Relaxed structures: Pm-3m KTaO3(100) on I-4 Cu2ZnSnS4(100)

4 cells of KTaO3(100) on 1 of Cu2ZnSnS4(100), with [011] along [010]; the film is strained by −4.2% and −4.4% in the plane and +1.8% along its normal. The learned potential PET-MAD placed the film on the substrate, for up to three pairs of terminations. DFT then relaxed up to 6 Å on each side of the interface, with the rest of the substrate held and the rest of the film rigid, and the same atoms of each slab alone.

The interface (18 Cu, 20 K, 60 O, 36 S, 9 Sn, 20 Ta and 9 Zn atoms), relaxed in r2SCAN+rVV10:
172
Lattice="5.3958 0 0 0 10.7689 0 0 0 60.48" pbc="T T F"
S 1.843 4.797 7.043
S 3.369 6.274 7.147
Sn 2.123 8.341 8.257
Zn 5.387 5.524 8.433
Cu 2.264 3.329 8.632
Cu 0.347 10.395 9.022
S 1.499 1.409 9.565
S 4.068 4.079 9.718
S 4.008 9.297 9.73
S 1.252 6.74 9.941
Cu 2.706 5.37 11.036
Zn 2.773 10.751 11.029
Sn 0.036 2.68 11.121
Cu 5.345 8.118 11.183
S 4.066 6.667 12.388
S 1.294 9.521 12.398
S 4.011 1.289 12.514
S 1.458 4.083 12.497
Cu 0 0 13.793
Cu 2.698 2.692 13.793
Zn 0 5.385 13.793
Sn 2.698 8.077 13.793
S 1.393 1.3 15.064
S 3.968 4.085 15.098
S 1.305 6.684 15.221
S 4.125 9.469 15.186
Zn 2.698 0 16.491
Sn 0 2.692 16.491
Cu 2.698 5.385 16.491
Cu 0 8.077 16.491
S 4.091 6.684 17.762
S 1.27 9.469 17.796
S 4.003 1.3 17.919
S 1.428 4.085 17.884
Cu 0 0 19.189
Cu 2.698 2.692 19.189
Zn 0 5.385 19.189
Sn 2.698 8.077 19.189
S 1.393 1.3 20.459
S 3.968 4.085 20.494
S 1.305 6.684 20.616
S 4.125 9.469 20.582
Zn 2.698 0 21.887
Sn 0 2.692 21.887
Cu 2.698 5.385 21.887
Cu 0 8.077 21.887
S 4.091 6.684 23.157
S 1.27 9.469 23.192
S 4.003 1.3 23.314
S 1.428 4.085 23.28
Cu 0 0 24.585
Cu 2.698 2.692 24.585
Zn 0 5.385 24.585
Sn 2.698 8.077 24.585
S 1.373 1.325 25.84
S 3.99 4.057 25.89
S 1.295 6.69 26.013
S 4.119 9.478 25.982
Cu 2.685 5.36 27.24
Sn 0.04 2.716 27.322
Cu 5.37 8.073 27.341
Zn 2.614 10.756 27.256
S 4.078 6.607 28.522
S 1.355 9.394 28.586
S 3.923 1.358 28.745
S 1.459 4.155 28.736
Cu 4.862 10.223 29.303
Cu 3.144 3.228 29.801
Zn 0.171 5.742 30.019
Sn 3.202 8.344 30.073
S 4.633 3.831 31.279
S 1.359 7.22 31.442
K 1.447 10.472 31.979
O 4.218 10.201 32.419
K 1.753 4.51 32.503
O 4.268 4.703 32.651
Ta 4.246 10.111 34.181
O 2.683 0.508 34.494
O 0.062 0.87 34.502
O 3.086 8.564 34.503
O 0.417 8.942 34.469
O 3.04 3.165 34.55
O 0.407 3.507 34.575
Ta 4.266 4.728 34.63
O 2.713 5.883 34.582
O 0.067 6.231 34.609
Ta 1.564 7.449 34.75
Ta 1.555 1.996 34.878
K 4.254 1.941 36.685
O 1.559 2.015 36.731
K 1.559 4.744 36.702
O 4.257 4.688 36.676
O 1.565 7.429 36.657
K 4.261 7.497 36.662
K 1.556 10.08 36.677
O 4.256 10.109 36.831
O 0.211 0.678 38.755
O 2.909 0.678 38.755
Ta 1.56 2.024 38.755
O 0.211 3.37 38.755
O 2.909 3.37 38.755
Ta 4.258 4.716 38.755
O 0.211 6.062 38.755
O 2.909 6.062 38.755
Ta 1.56 7.408 38.755
O 0.211 8.754 38.755
O 2.909 8.754 38.755
Ta 4.258 10.1 38.755
O 1.56 2.024 40.781
K 4.258 2.024 40.781
K 1.56 4.716 40.781
O 4.258 4.716 40.781
O 1.56 7.408 40.781
K 4.258 7.408 40.781
K 1.56 10.1 40.781
O 4.258 10.1 40.781
O 0.211 0.678 42.808
O 2.909 0.678 42.808
Ta 1.56 2.024 42.808
O 0.211 3.37 42.808
O 2.909 3.37 42.808
Ta 4.258 4.716 42.808
O 0.211 6.062 42.808
O 2.909 6.062 42.808
Ta 1.56 7.408 42.808
O 0.211 8.754 42.808
O 2.909 8.754 42.808
Ta 4.258 10.1 42.808
O 1.56 2.024 44.835
K 4.258 2.024 44.835
K 1.56 4.716 44.835
O 4.258 4.716 44.835
O 1.56 7.408 44.835
K 4.258 7.408 44.835
K 1.56 10.1 44.835
O 4.258 10.1 44.835
O 0.211 0.678 46.861
O 2.909 0.678 46.861
Ta 1.56 2.024 46.861
O 0.211 3.37 46.861
O 2.909 3.37 46.861
Ta 4.258 4.716 46.861
O 0.211 6.062 46.861
O 2.909 6.062 46.861
Ta 1.56 7.408 46.861
O 0.211 8.754 46.861
O 2.909 8.754 46.861
Ta 4.258 10.1 46.861
O 1.56 2.024 48.821
O 1.56 7.408 48.821
K 4.259 2.024 48.941
O 4.26 4.716 48.931
K 4.259 7.408 48.941
O 4.26 10.101 48.931
K 1.562 4.717 48.957
K 1.562 10.101 48.957
Ta 4.258 4.715 50.778
Ta 4.258 10.099 50.778
O 2.936 0.646 51.171
O 0.159 0.674 51.175
O 0.185 3.397 51.172
O 2.965 3.367 51.169
O 2.936 6.03 51.171
O 0.159 6.058 51.175
O 0.185 8.781 51.172
O 2.965 8.751 51.169
Ta 1.56 2.022 51.416
Ta 1.56 7.406 51.416
O 1.565 2.028 53.206
O 1.565 7.412 53.206
K 4.26 2.033 53.397
K 4.26 7.417 53.397

The strained slab of Pm-3m KTaO3(100) alone (20 K, 60 O and 20 Ta atoms), relaxed in r2SCAN+rVV10:
100
Lattice="5.3958 0 0 0 10.7689 0 0 0 34.56" pbc="T T F"
K 1.574 4.721 6.732
K 1.573 10.108 6.737
O 4.274 4.721 6.92
O 4.271 10.104 6.925
Ta 4.272 4.72 8.71
Ta 4.272 10.103 8.716
O 2.711 0.536 8.907
O 0.1 0.863 8.946
O 3.051 3.191 8.943
O 0.439 3.519 8.902
O 2.709 5.919 8.901
O 0.097 6.247 8.946
O 3.051 8.575 8.948
O 0.44 8.903 8.905
Ta 1.574 2.028 9.322
Ta 1.574 7.411 9.322
O 1.574 2.029 11.167
K 4.272 2.029 11.16
K 1.573 4.72 11.165
O 1.574 7.411 11.167
K 4.272 7.411 11.161
K 1.574 10.104 11.165
O 4.271 4.719 11.255
O 4.272 10.104 11.253
O 0.225 0.681 13.232
O 2.922 0.681 13.232
Ta 1.574 2.027 13.232
O 0.225 3.373 13.232
O 2.922 3.373 13.232
Ta 4.271 4.72 13.232
O 0.225 6.066 13.232
O 2.922 6.066 13.232
Ta 1.574 7.412 13.232
O 0.225 8.758 13.232
O 2.922 8.758 13.232
Ta 4.271 10.104 13.232
O 1.574 2.027 15.259
K 4.271 2.027 15.259
K 1.574 4.72 15.259
O 4.271 4.72 15.259
O 1.574 7.412 15.259
K 4.271 7.412 15.259
K 1.574 10.104 15.259
O 4.271 10.104 15.259
O 0.225 0.681 17.286
O 2.922 0.681 17.286
Ta 1.574 2.027 17.286
O 0.225 3.373 17.286
O 2.922 3.373 17.286
Ta 4.271 4.72 17.286
O 0.225 6.066 17.286
O 2.922 6.066 17.286
Ta 1.574 7.412 17.286
O 0.225 8.758 17.286
O 2.922 8.758 17.286
Ta 4.271 10.104 17.286
O 1.574 2.027 19.312
K 4.271 2.027 19.312
K 1.574 4.72 19.312
O 4.271 4.72 19.312
O 1.574 7.412 19.312
K 4.271 7.412 19.312
K 1.574 10.104 19.312
O 4.271 10.104 19.312
O 0.225 0.681 21.339
O 2.922 0.681 21.339
Ta 1.574 2.027 21.339
O 0.225 3.373 21.339
O 2.922 3.373 21.339
Ta 4.271 4.72 21.339
O 0.225 6.066 21.339
O 2.922 6.066 21.339
Ta 1.574 7.412 21.339
O 0.225 8.758 21.339
O 2.922 8.758 21.339
Ta 4.271 10.104 21.339
O 1.574 2.027 23.299
O 1.574 7.412 23.299
K 4.273 2.028 23.419
K 1.576 4.72 23.435
O 4.273 4.72 23.408
K 4.273 7.412 23.419
K 1.576 10.105 23.435
O 4.273 10.105 23.408
Ta 4.272 4.718 25.256
Ta 4.272 10.103 25.256
O 2.95 0.65 25.649
O 2.979 3.371 25.647
O 2.95 6.034 25.649
O 2.979 8.755 25.647
O 0.173 0.677 25.653
O 0.199 3.4 25.65
O 0.173 6.062 25.653
O 0.199 8.785 25.65
Ta 1.574 2.025 25.894
Ta 1.574 7.41 25.894
O 1.578 2.031 27.684
O 1.578 7.416 27.684
K 4.273 2.036 27.875
K 4.273 7.421 27.875

The interface (18 Cu, 20 K, 60 O, 36 S, 9 Sn, 20 Ta and 9 Zn atoms), relaxed in r2SCAN+rVV10:
172
Lattice="5.3958 0 0 0 10.7689 0 0 0 61.44" pbc="T T F"
S 1.429 9.623 6.54
S 3.938 6.584 6.605
Sn 2.661 8.156 7.854
Cu 0.255 10.191 8.246
Zn 5.148 5.97 8.304
Cu 2.686 2.675 9.072
S 1.24 1.166 9.398
S 4.138 4.163 9.45
S 1.423 6.748 9.548
S 4.058 9.38 9.528
Cu 2.729 5.372 10.825
Cu 0.019 8.05 10.809
Zn 2.709 10.719 10.822
Sn 0.029 2.676 10.913
S 4.102 6.687 12.125
S 1.262 9.462 12.163
S 3.975 1.28 12.287
S 1.463 4.11 12.259
Cu 0 0 13.551
Cu 2.698 2.692 13.551
Zn 0 5.385 13.551
Sn 2.698 8.077 13.551
S 1.393 1.3 14.821
S 3.968 4.085 14.856
S 4.125 9.469 14.944
S 1.305 6.684 14.978
Zn 2.698 0 16.249
Sn 0 2.692 16.249
Cu 2.698 5.385 16.249
Cu 0 8.077 16.249
S 4.091 6.684 17.519
S 1.428 4.085 17.642
S 1.27 9.469 17.554
S 4.003 1.3 17.676
Cu 0 0 18.947
Cu 2.698 2.692 18.947
Zn 0 5.385 18.947
Sn 2.698 8.077 18.947
S 1.393 1.3 20.217
S 3.968 4.085 20.252
S 4.125 9.469 20.34
S 1.305 6.684 20.374
Zn 2.698 0 21.645
Sn 0 2.692 21.645
Cu 2.698 5.385 21.645
Cu 0 8.077 21.645
S 4.091 6.684 22.915
S 1.27 9.469 22.95
S 1.428 4.085 23.038
S 4.003 1.3 23.072
Cu 0 0 24.343
Cu 2.698 2.692 24.343
Zn 0 5.385 24.343
Sn 2.698 8.077 24.343
S 1.443 1.256 25.61
S 3.923 4.116 25.634
S 4.142 9.461 25.74
S 1.28 6.695 25.774
Sn 5.344 2.637 26.942
Cu 2.639 5.356 27.062
Cu 5.37 8.058 27.109
Zn 2.705 10.709 27.094
S 3.934 6.763 28.332
S 1.239 4.115 28.41
S 1.352 9.368 28.392
S 4.162 1.162 28.531
Cu 2.713 2.669 28.853
Zn 0.258 5.958 29.469
Cu 5.148 10.169 29.644
Sn 2.72 8.136 30.078
S 1.451 6.484 31.218
S 3.967 9.633 31.373
K 4.865 1.791 33.647
K 4.966 7.475 33.731
O 2.138 1.998 33.866
O 2.321 7.362 33.955
Ta 2.224 1.982 35.65
Ta 2.226 7.337 35.737
O 3.82 3.169 35.792
O 0.643 6.132 35.843
O 3.484 0.464 35.85
O 0.707 0.753 35.926
O 0.954 8.852 35.912
O 1.041 3.487 36.028
O 3.423 5.817 36.041
O 3.736 8.572 36.006
Ta 4.924 4.649 36.31
Ta 4.92 10.05 36.32
K 2.225 10.048 38.136
K 4.942 1.972 38.151
K 2.224 4.65 38.18
O 4.92 4.646 38.163
K 4.91 7.345 38.157
O 4.924 10.064 38.168
O 2.251 1.959 38.27
O 2.201 7.35 38.259
O 0.877 0.619 40.235
O 3.574 0.619 40.235
Ta 2.225 1.965 40.235
O 0.877 3.311 40.235
O 3.574 3.311 40.235
Ta 4.923 4.657 40.235
O 0.877 6.003 40.235
O 3.574 6.003 40.235
Ta 2.225 7.35 40.235
O 0.877 8.696 40.235
O 3.574 8.696 40.235
Ta 4.923 10.042 40.235
O 2.225 1.965 42.262
K 4.923 1.965 42.262
K 2.225 4.657 42.262
O 4.923 4.657 42.262
O 2.225 7.35 42.262
K 4.923 7.35 42.262
K 2.225 10.042 42.262
O 4.923 10.042 42.262
O 0.877 0.619 44.288
O 3.574 0.619 44.288
Ta 2.225 1.965 44.288
O 0.877 3.311 44.288
O 3.574 3.311 44.288
Ta 4.923 4.657 44.288
O 0.877 6.003 44.288
O 3.574 6.003 44.288
Ta 2.225 7.35 44.288
O 0.877 8.696 44.288
O 3.574 8.696 44.288
Ta 4.923 10.042 44.288
O 2.225 1.965 46.315
K 4.923 1.965 46.315
K 2.225 4.657 46.315
O 4.923 4.657 46.315
O 2.225 7.35 46.315
K 4.923 7.35 46.315
K 2.225 10.042 46.315
O 4.923 10.042 46.315
O 0.877 0.619 48.342
O 3.574 0.619 48.342
Ta 2.225 1.965 48.342
O 0.877 3.311 48.342
O 3.574 3.311 48.342
Ta 4.923 4.657 48.342
O 0.877 6.003 48.342
O 3.574 6.003 48.342
Ta 2.225 7.35 48.342
O 0.877 8.696 48.342
O 3.574 8.696 48.342
Ta 4.923 10.042 48.342
O 4.923 4.658 50.302
O 4.923 10.042 50.302
O 2.227 1.966 50.411
K 4.926 1.966 50.438
K 2.227 4.658 50.421
O 2.227 7.35 50.411
K 4.926 7.35 50.438
K 2.227 10.042 50.421
Ta 2.226 1.964 52.259
Ta 2.226 7.348 52.259
O 0.932 0.616 52.649
O 0.932 6.001 52.649
O 3.549 0.646 52.653
O 0.903 3.28 52.652
O 3.522 3.307 52.656
O 3.549 6.03 52.653
O 0.903 8.664 52.652
O 3.522 8.692 52.656
Ta 4.924 4.655 52.896
Ta 4.924 10.04 52.896
O 4.928 4.661 54.686
O 4.928 10.046 54.686
K 2.227 4.666 54.878
K 2.227 10.051 54.878
